Relaxed structures from a DFT study of these cases:
- the reaction HfH2* + Cl* + H2(g) → HfH3* + HCl(g) at a top Hf atom (originally bonded to 4 O and 3 Cl) on chlorinated monoclinic HfO2(-111), with 9.2 Cl per nm²
- the reaction HfH3* + Cl* → Hf vacancy + HfH3Cl(g) at a top Hf atom (originally bonded to 4 O and 3 Cl) on chlorinated monoclinic HfO2(-111), with 9.2 Cl per nm²
- the reaction Hf* + 4 Cl* → Hf vacancy + HfCl4(g) at a top Hf atom (originally bonded to 4 O and 3 Cl) on chlorinated monoclinic HfO2(-111), with 9.2 Cl per nm²
- the reaction Hf* + 4 Cl* + 3 H2(g) → Hf vacancy + HfH3Cl(g) + 3 HCl(g) at a top Hf atom (originally bonded to 4 O and 3 Cl) on chlorinated monoclinic HfO2(-111), with 9.2 Cl per nm²
- a top Hf atom (originally bonded to 4 O and 3 Cl) carrying 2 H (the surface has 2 Cl fewer) on chlorinated monoclinic HfO2(-111), with 9.2 Cl per nm²
- a top Hf atom (originally bonded to 4 O and 3 Cl) carrying 3 H (the surface has 3 Cl fewer) on chlorinated monoclinic HfO2(-111), with 9.2 Cl per nm²

They can include metastable forms and reference structures, such as a clean host or a free molecule. Learned potentials proposed many of the starting structures, and made any amorphous part.

A slab (21 Cl, 3 H, 36 Hf and 60 O atoms), relaxed in r2SCAN+rVV10 with the first 42 atoms held:
120
Lattice="11.8704 0 0 -4.9449 11.0328 0 0 0 30" pbc="T T F"
Cl 4.511 2.11 6
Cl -1.092 5.788 6.001
Cl 5.171 9.465 6
Cl -0.351 2.509 6.469
Cl 5.913 6.187 6.468
Cl 0.31 9.863 6.469
Cl 7.944 3.608 6.684
Cl 2.34 7.286 6.684
Cl -3.265 10.963 6.684
Cl 7.888 0.628 6.99
Cl 2.283 4.305 6.99
Cl -3.322 7.982 6.99
O 10.39 0.469 8.192
Hf 9.594 2.335 8.177
O 4.785 4.146 8.191
Hf 3.989 6.012 8.177
O -0.821 7.824 8.192
Hf -1.616 9.69 8.177
Hf 3.752 2.41 8.281
Hf -1.853 6.087 8.281
Hf 4.413 9.765 8.281
O 4.139 0.48 8.472
O -1.466 4.158 8.473
O 4.799 7.835 8.473
Hf 6.124 0.074 8.667
Hf 0.519 3.752 8.666
Hf 6.784 7.429 8.666
O 1.78 2.051 8.759
O 8.045 5.729 8.76
O 2.44 9.406 8.759
Hf 0.452 0.42 8.874
Hf 6.717 4.098 8.874
Hf 1.112 7.775 8.874
O 5.896 2.092 9.122
O 0.29 5.77 9.121
O 6.556 9.447 9.121
O -0.585 2.196 9.509
O 5.681 5.873 9.509
O 0.076 9.551 9.509
O 8.383 2.891 9.671
O 2.777 6.569 9.671
O -2.828 10.246 9.671
O 3.754 2.91 10.399
O -1.827 6.588 10.358
O 4.408 10.3 10.361
O 7.283 7.533 10.723
O 6.588 0.21 10.756
O 1.027 3.857 10.752
O 0.236 0.303 10.985
O 6.498 3.96 10.986
O 0.88 7.652 10.982
Hf -0.128 5.695 11.238
Hf 6.1 9.375 11.233
Hf 5.421 2.05 11.296
O -1.396 4.079 11.45
O 4.877 7.769 11.431
O 4.186 0.403 11.549
Hf -0.27 2.309 11.642
Hf 8.541 3.474 11.668
Hf 5.985 5.972 11.658
Hf 2.925 7.2 11.652
Hf 0.375 9.669 11.681
Hf -2.696 10.807 11.712
O 4.054 5.387 11.812
Hf 8.37 0.08 11.932
O 9.68 1.686 11.873
Hf -2.829 7.419 11.897
O -1.549 9.025 11.866
Hf 2.84 3.771 11.995
O 1.784 1.809 12.325
O 8.079 5.463 12.263
O 2.395 9.221 12.276
O 7.237 1.938 12.54
O 1.654 5.615 12.481
O -4.008 9.27 12.454
O -1.116 6.51 12.815
O 5.101 10.199 12.806
O 4.533 2.917 12.89
O 6.13 6.35 13.644
O -0.155 2.919 13.682
O 3.327 7.362 13.673
O 8.899 3.553 13.811
O 0.456 10.104 13.767
O -2.397 10.782 13.887
O -3.202 7.374 13.989
O 8 0.006 14.088
O 2.398 3.726 14.159
O 0.206 0.164 14.316
O 0.833 7.448 14.313
Hf 1.586 1.703 14.395
Hf 7.789 5.359 14.394
H 6.24 8.744 14.427
Hf 2.182 5.811 14.545
Hf 2.211 9.01 14.472
Hf 7.758 2.007 14.603
Hf -3.708 9.321 14.596
O 6.499 3.737 14.661
Hf -1.12 7.069 14.728
Hf 5.208 10.625 14.754
Hf 4.492 3.404 15.028
O 4.104 5.365 14.985
O 9.708 1.536 15.135
O 3.503 1.6 15.058
Hf -1.348 3.439 15.209
O -2.085 5.376 15.188
Hf 4.858 7.246 15.273
Hf -0.793 10.7 15.324
O -1.783 8.858 15.369
O 4.051 9.131 15.443
H 2.784 7.157 15.864
Cl 6.059 1.305 16.254
Cl 0.42 5.424 16.317
Cl 7.079 6.497 16.482
Cl 0.471 2.292 16.611
Cl 1.021 9.292 16.669
Cl 6.821 9.802 16.747
Cl 8.574 3.352 16.887
H 4.552 7.025 17.049
Cl 3.999 3.618 17.36
Cl -1.879 10.943 17.459

A slab (21 Cl, 3 H, 36 Hf and 60 O atoms), relaxed in r2SCAN+rVV10 with the first 42 atoms held:
120
Lattice="11.8704 0 0 -4.9449 11.0328 0 0 0 30" pbc="T T F"
Cl 4.511 2.11 6
Cl -1.092 5.788 6.001
Cl 5.171 9.465 6
Cl -0.351 2.509 6.469
Cl 5.913 6.187 6.468
Cl 0.31 9.863 6.469
Cl 7.944 3.608 6.684
Cl 2.34 7.286 6.684
Cl -3.265 10.963 6.684
Cl 7.888 0.628 6.99
Cl 2.283 4.305 6.99
Cl -3.322 7.982 6.99
O 10.39 0.469 8.192
Hf 9.594 2.335 8.177
O 4.785 4.146 8.191
Hf 3.989 6.012 8.177
O -0.821 7.824 8.192
Hf -1.616 9.69 8.177
Hf 3.752 2.41 8.281
Hf -1.853 6.087 8.281
Hf 4.413 9.765 8.281
O 4.139 0.48 8.472
O -1.466 4.158 8.473
O 4.799 7.835 8.473
Hf 6.124 0.074 8.667
Hf 0.519 3.752 8.666
Hf 6.784 7.429 8.666
O 1.78 2.051 8.759
O 8.045 5.729 8.76
O 2.44 9.406 8.759
Hf 0.452 0.42 8.874
Hf 6.717 4.098 8.874
Hf 1.112 7.775 8.874
O 5.896 2.092 9.122
O 0.29 5.77 9.121
O 6.556 9.447 9.121
O -0.585 2.196 9.509
O 5.681 5.873 9.509
O 0.076 9.551 9.509
O 8.383 2.891 9.671
O 2.777 6.569 9.671
O -2.828 10.246 9.671
O 4.405 10.256 10.347
O 3.754 2.928 10.389
O -1.844 6.587 10.411
O 6.597 0.196 10.728
O 7.302 7.529 10.75
O 1.013 3.866 10.76
O 0.253 0.298 10.973
O 6.496 3.963 10.988
O 0.886 7.649 10.983
Hf 6.12 9.367 11.235
Hf 5.426 2.033 11.263
Hf -0.16 5.722 11.302
O 4.868 7.77 11.446
O 4.188 0.409 11.485
O -1.4 4.089 11.498
Hf -0.281 2.309 11.63
Hf 6.006 5.979 11.643
Hf 0.374 9.661 11.629
Hf 8.529 3.475 11.673
Hf 2.923 7.162 11.674
Hf -2.695 10.818 11.701
O 9.646 1.719 11.775
O 4.071 5.37 11.831
O -1.546 9.045 11.831
Hf 8.389 0.093 11.897
Hf 2.798 3.779 11.969
Hf -2.782 7.41 12.022
O 1.759 1.835 12.32
O 8.065 5.453 12.328
O 2.41 9.177 12.285
O 7.212 1.898 12.516
O 1.661 5.616 12.529
O -3.993 9.252 12.531
O 5.239 10.463 12.702
O 4.498 2.858 12.877
O -1.069 6.563 12.901
O 6.112 6.378 13.642
O -0.158 2.831 13.694
H 5.146 8.621 13.714
O 0.516 10.222 13.687
O 8.867 3.439 13.796
O 3.293 7.302 13.759
O -2.375 10.922 13.787
O 3.069 10.98 14.027
O 2.449 3.733 14.134
O -3.258 7.297 14.153
Hf 1.55 1.66 14.416
Hf 7.811 5.311 14.446
Hf 2.195 9.031 14.443
O 0.222 0.117 14.484
Hf 7.753 1.935 14.586
O 6.474 3.694 14.564
O 0.931 7.38 14.606
H 4.207 5.301 14.652
Hf 2.266 5.736 14.68
Hf -3.613 9.32 14.664
Hf 5.212 10.452 14.689
Hf 4.492 3.337 14.886
O -1.544 8.915 14.853
Hf -1.089 6.992 15.007
O 9.674 1.414 15.144
O -2.079 5.215 15.061
Hf 5.014 7.42 15.075
O 3.458 1.626 15.2
Hf -1.37 3.318 15.208
Hf -0.76 10.723 15.156
O 6.465 8.909 15.499
O 3.861 9.118 15.613
H 3.314 6.698 16.014
Cl 5.953 1.454 16.284
Cl 0.438 5.182 16.305
Cl 6.62 6.094 16.577
Cl 0.374 2.176 16.667
Cl 0.918 9.473 16.66
Cl -2.751 10.513 16.834
Cl 8.517 3.313 16.853
Cl 3.568 4.164 16.989
Cl -1.899 7.243 17.288

A slab (21 Cl, 3 H, 36 Hf and 60 O atoms), relaxed in r2SCAN+rVV10 with the first 42 atoms held:
120
Lattice="11.8704 0 0 -4.9449 11.0328 0 0 0 30" pbc="T T F"
Cl 4.511 2.11 6
Cl -1.092 5.788 6.001
Cl 5.171 9.465 6
Cl -0.351 2.509 6.469
Cl 5.913 6.187 6.468
Cl 0.31 9.863 6.469
Cl 7.944 3.608 6.684
Cl 2.34 7.286 6.684
Cl -3.265 10.963 6.684
Cl 7.888 0.628 6.99
Cl 2.283 4.305 6.99
Cl -3.322 7.982 6.99
O 10.39 0.469 8.192
Hf 9.594 2.335 8.177
O 4.785 4.146 8.191
Hf 3.989 6.012 8.177
O -0.821 7.824 8.192
Hf -1.616 9.69 8.177
Hf 3.752 2.41 8.281
Hf -1.853 6.087 8.281
Hf 4.413 9.765 8.281
O 4.139 0.48 8.472
O -1.466 4.158 8.473
O 4.799 7.835 8.473
Hf 6.124 0.074 8.667
Hf 0.519 3.752 8.666
Hf 6.784 7.429 8.666
O 1.78 2.051 8.759
O 8.045 5.729 8.76
O 2.44 9.406 8.759
Hf 0.452 0.42 8.874
Hf 6.717 4.098 8.874
Hf 1.112 7.775 8.874
O 5.896 2.092 9.122
O 0.29 5.77 9.121
O 6.556 9.447 9.121
O -0.585 2.196 9.509
O 5.681 5.873 9.509
O 0.076 9.551 9.509
O 8.383 2.891 9.671
O 2.777 6.569 9.671
O -2.828 10.246 9.671
O 3.745 2.925 10.395
O -1.849 6.585 10.405
O 4.421 10.276 10.355
O 6.593 0.196 10.73
O 7.307 7.532 10.739
O 1.017 3.87 10.768
O 0.234 0.291 10.99
O 6.5 3.96 10.984
O 0.89 7.649 10.978
Hf 6.135 9.356 11.24
Hf 5.41 2.041 11.281
Hf -0.162 5.729 11.291
O 4.879 7.772 11.421
O 4.181 0.406 11.502
O -1.396 4.082 11.501
Hf -0.268 2.314 11.63
Hf 6.01 5.967 11.625
Hf 0.369 9.661 11.633
Hf 8.534 3.471 11.682
Hf 2.939 7.176 11.653
Hf -2.697 10.813 11.705
O 9.671 1.678 11.832
O 4.071 5.376 11.814
O -1.549 9.045 11.826
Hf 8.373 0.081 11.89
Hf 2.821 3.768 12.001
Hf -2.793 7.413 12.02
O 1.746 1.826 12.342
O 8.066 5.446 12.328
O 2.403 9.198 12.269
O 7.214 1.905 12.502
O 1.676 5.63 12.521
O -3.981 9.261 12.516
O 5.128 10.248 12.789
O 4.491 2.858 12.887
O -1.079 6.585 12.875
O 6.14 6.466 13.576
O -0.191 2.777 13.712
O 3.384 7.389 13.709
O 0.528 10.228 13.68
O 8.88 3.434 13.787
O -2.448 10.901 13.815
O 3.066 11.031 14.05
O 2.395 3.715 14.18
O 8.585 7.307 14.168
H 6.207 8.785 14.291
Hf 1.56 1.671 14.448
Hf 2.227 9.034 14.424
O 6.461 3.709 14.523
Hf 7.804 5.338 14.468
O 0.922 7.441 14.455
O 0.183 0.062 14.64
Hf 7.705 1.992 14.568
Hf 2.257 5.794 14.597
Hf -3.652 9.309 14.694
Hf 5.146 10.601 14.727
O 4.218 5.353 14.844
O -1.582 8.931 14.817
O -2.01 5.242 14.95
Hf 4.498 3.394 14.987
Hf -1.062 7.026 14.968
Hf 5.044 7.224 15.119
Hf -0.761 10.736 15.143
O 3.475 1.619 15.151
Hf -1.374 3.361 15.207
O 9.602 1.49 15.285
O 4.036 9.105 15.441
H 6.583 6.086 15.866
H 3.052 6.964 16.021
Cl 6.013 1.376 16.281
Cl 0.512 5.255 16.295
Cl 0.939 9.399 16.626
Cl 0.382 2.239 16.684
Cl 6.631 8.68 16.749
Cl 8.381 3.643 16.752
Cl -2.631 10.566 16.87
Cl -1.973 7.192 17.227
Cl 3.963 3.798 17.322

A slab (21 Cl, 3 H, 36 Hf and 60 O atoms), relaxed in r2SCAN+rVV10 with the first 42 atoms held:
120
Lattice="11.8704 0 0 -4.9449 11.0328 0 0 0 30" pbc="T T F"
Cl 4.511 2.11 6
Cl -1.092 5.788 6.001
Cl 5.171 9.465 6
Cl -0.351 2.509 6.469
Cl 5.913 6.187 6.468
Cl 0.31 9.863 6.469
Cl 7.944 3.608 6.684
Cl 2.34 7.286 6.684
Cl -3.265 10.963 6.684
Cl 7.888 0.628 6.99
Cl 2.283 4.305 6.99
Cl -3.322 7.982 6.99
O 10.39 0.469 8.192
Hf 9.594 2.335 8.177
O 4.785 4.146 8.191
Hf 3.989 6.012 8.177
O -0.821 7.824 8.192
Hf -1.616 9.69 8.177
Hf 3.752 2.41 8.281
Hf -1.853 6.087 8.281
Hf 4.413 9.765 8.281
O 4.139 0.48 8.472
O -1.466 4.158 8.473
O 4.799 7.835 8.473
Hf 6.124 0.074 8.667
Hf 0.519 3.752 8.666
Hf 6.784 7.429 8.666
O 1.78 2.051 8.759
O 8.045 5.729 8.76
O 2.44 9.406 8.759
Hf 0.452 0.42 8.874
Hf 6.717 4.098 8.874
Hf 1.112 7.775 8.874
O 5.896 2.092 9.122
O 0.29 5.77 9.121
O 6.556 9.447 9.121
O -0.585 2.196 9.509
O 5.681 5.873 9.509
O 0.076 9.551 9.509
O 8.383 2.891 9.671
O 2.777 6.569 9.671
O -2.828 10.246 9.671
O 3.76 2.928 10.385
O -1.85 6.6 10.386
O 4.422 10.279 10.388
O 6.625 0.188 10.745
O 7.282 7.545 10.747
O 1.016 3.872 10.755
O 0.233 0.293 10.988
O 6.493 3.961 10.986
O 0.887 7.638 10.984
Hf 5.447 2.022 11.278
Hf -0.181 5.706 11.285
Hf 6.114 9.377 11.264
O 4.195 0.405 11.457
O -1.418 4.077 11.465
O 4.857 7.761 11.454
Hf -0.273 2.313 11.632
Hf 5.996 5.974 11.607
Hf 0.377 9.655 11.614
Hf 8.523 3.466 11.699
Hf 2.927 7.148 11.669
Hf -2.684 10.837 11.678
O 9.67 1.677 11.842
O 4.065 5.367 11.845
O -1.546 9.046 11.826
Hf 8.411 0.077 11.97
Hf 2.822 3.746 11.977
Hf -2.787 7.427 11.987
O 1.762 1.832 12.318
O 8.012 5.499 12.303
O 2.423 9.167 12.281
O 7.238 1.917 12.518
O 1.636 5.611 12.515
O -3.967 9.293 12.506
O 4.478 2.823 12.861
O -1.146 6.496 12.876
O 5.148 10.173 12.866
O -0.185 2.79 13.643
O 6.044 6.473 13.626
O 0.501 10.159 13.62
O 8.853 3.59 13.795
O 3.278 7.289 13.792
O -2.354 10.959 13.786
O -3.25 7.37 14.136
O 3.083 11 14.149
O 2.481 3.723 14.169
Hf 1.501 1.708 14.436
Hf 7.783 5.375 14.417
Hf 2.133 9.059 14.368
O 0.86 7.511 14.49
O 0.216 0.09 14.588
O 6.452 3.849 14.558
Hf 1.947 5.692 14.597
Hf -3.471 9.376 14.607
Hf 7.618 2.02 14.661
H 6.312 8.762 14.822
H 4.154 5.342 14.888
O -1.481 8.955 14.935
Hf 5.185 10.713 14.861
Hf 4.531 3.199 14.952
Hf -1.092 6.947 14.997
H 4.068 9.016 15.028
O 5.718 1.446 15.103
O 9.703 1.586 15.065
Hf -1.352 3.558 15.148
O 0.135 5.098 15.068
Hf 4.929 7.244 15.052
Hf -0.671 10.893 15.144
O 3.268 1.629 15.41
O -2.336 5.342 15.406
Cl 0.406 2.515 16.645
Cl 6.688 6.404 16.582
Cl 1.194 9.912 16.593
Cl 2.949 6.972 16.68
Cl 8.292 3.114 16.861
Cl -2.864 10.371 16.859
Cl 4.338 3.842 17.243
Cl 5.201 9.936 17.153
Cl -0.801 7.135 17.37

A slab (21 Cl, 3 H, 36 Hf and 60 O atoms), relaxed in r2SCAN+rVV10 with the first 42 atoms held:
120
Lattice="11.8704 0 0 -4.9449 11.0328 0 0 0 30" pbc="T T F"
Cl 4.511 2.11 6
Cl -1.092 5.788 6.001
Cl 5.171 9.465 6
Cl -0.351 2.509 6.469
Cl 5.913 6.187 6.468
Cl 0.31 9.863 6.469
Cl 7.944 3.608 6.684
Cl 2.34 7.286 6.684
Cl -3.265 10.963 6.684
Cl 7.888 0.628 6.99
Cl 2.283 4.305 6.99
Cl -3.322 7.982 6.99
O 10.39 0.469 8.192
Hf 9.594 2.335 8.177
O 4.785 4.146 8.191
Hf 3.989 6.012 8.177
O -0.821 7.824 8.192
Hf -1.616 9.69 8.177
Hf 3.752 2.41 8.281
Hf -1.853 6.087 8.281
Hf 4.413 9.765 8.281
O 4.139 0.48 8.472
O -1.466 4.158 8.473
O 4.799 7.835 8.473
Hf 6.124 0.074 8.667
Hf 0.519 3.752 8.666
Hf 6.784 7.429 8.666
O 1.78 2.051 8.759
O 8.045 5.729 8.76
O 2.44 9.406 8.759
Hf 0.452 0.42 8.874
Hf 6.717 4.098 8.874
Hf 1.112 7.775 8.874
O 5.896 2.092 9.122
O 0.29 5.77 9.121
O 6.556 9.447 9.121
O -0.585 2.196 9.509
O 5.681 5.873 9.509
O 0.076 9.551 9.509
O 8.383 2.891 9.671
O 2.777 6.569 9.671
O -2.828 10.246 9.671
O 3.76 2.928 10.385
O -1.849 6.6 10.386
O 4.422 10.279 10.388
O 6.625 0.188 10.746
O 7.282 7.545 10.746
O 1.016 3.872 10.755
O 0.233 0.293 10.988
O 6.493 3.961 10.986
O 0.887 7.638 10.985
Hf 5.447 2.023 11.278
Hf -0.182 5.706 11.285
Hf 6.114 9.377 11.265
O 4.195 0.405 11.456
O -1.418 4.077 11.464
O 4.858 7.761 11.453
Hf -0.273 2.313 11.632
Hf 5.996 5.975 11.606
Hf 0.376 9.656 11.615
Hf 8.523 3.466 11.699
Hf 2.927 7.148 11.669
Hf -2.684 10.837 11.679
O 9.67 1.677 11.842
O 4.065 5.367 11.845
O -1.546 9.047 11.826
Hf 8.41 0.076 11.971
Hf 2.822 3.746 11.978
Hf -2.787 7.427 11.987
O 1.763 1.832 12.318
O 8.012 5.5 12.302
O 2.422 9.167 12.281
O 7.238 1.917 12.518
O 1.636 5.611 12.515
O -3.968 9.293 12.507
O 4.478 2.823 12.862
O -1.147 6.496 12.876
O 5.147 10.171 12.867
O -0.183 2.792 13.643
O 6.046 6.474 13.625
O 0.501 10.16 13.619
O 8.852 3.592 13.795
O 3.279 7.29 13.791
O -2.353 10.959 13.786
O -3.25 7.371 14.137
O 3.083 11 14.148
O 2.481 3.723 14.169
Hf 1.501 1.709 14.436
Hf 7.783 5.375 14.416
Hf 2.134 9.06 14.368
O 0.86 7.511 14.489
O 0.216 0.091 14.586
O 6.452 3.849 14.558
Hf 1.946 5.693 14.597
Hf -3.471 9.377 14.608
Hf 7.618 2.021 14.66
H 6.311 8.765 14.834
H 4.157 5.344 14.886
O -1.481 8.956 14.937
Hf 5.185 10.714 14.862
Hf 4.531 3.198 14.952
Hf -1.093 6.948 14.998
H 4.069 9.016 15.037
O 5.718 1.446 15.103
O 9.704 1.588 15.059
Hf -1.352 3.558 15.147
O 0.135 5.099 15.068
Hf 4.929 7.242 15.052
Hf -0.67 10.893 15.144
O 3.268 1.629 15.411
O -2.337 5.342 15.407
Cl 0.405 2.517 16.644
Cl 6.686 6.403 16.583
Cl 1.194 9.912 16.593
Cl 2.949 6.971 16.681
Cl 8.293 3.11 16.862
Cl -2.87 10.37 16.86
Cl 4.337 3.842 17.243
Cl 5.193 9.965 17.16
Cl -0.798 7.133 17.37

A molecule (1 Cl, 3 H and 1 Hf atoms), relaxed in r2SCAN+rVV10:
5
pbc="F F F"
Hf -0.06 -0.06 -0.05
H -1.54 -0.401 0.956
H 0.813 -1.619 -0.406
H -0.551 0.738 -1.612
Cl 1.338 1.342 1.111
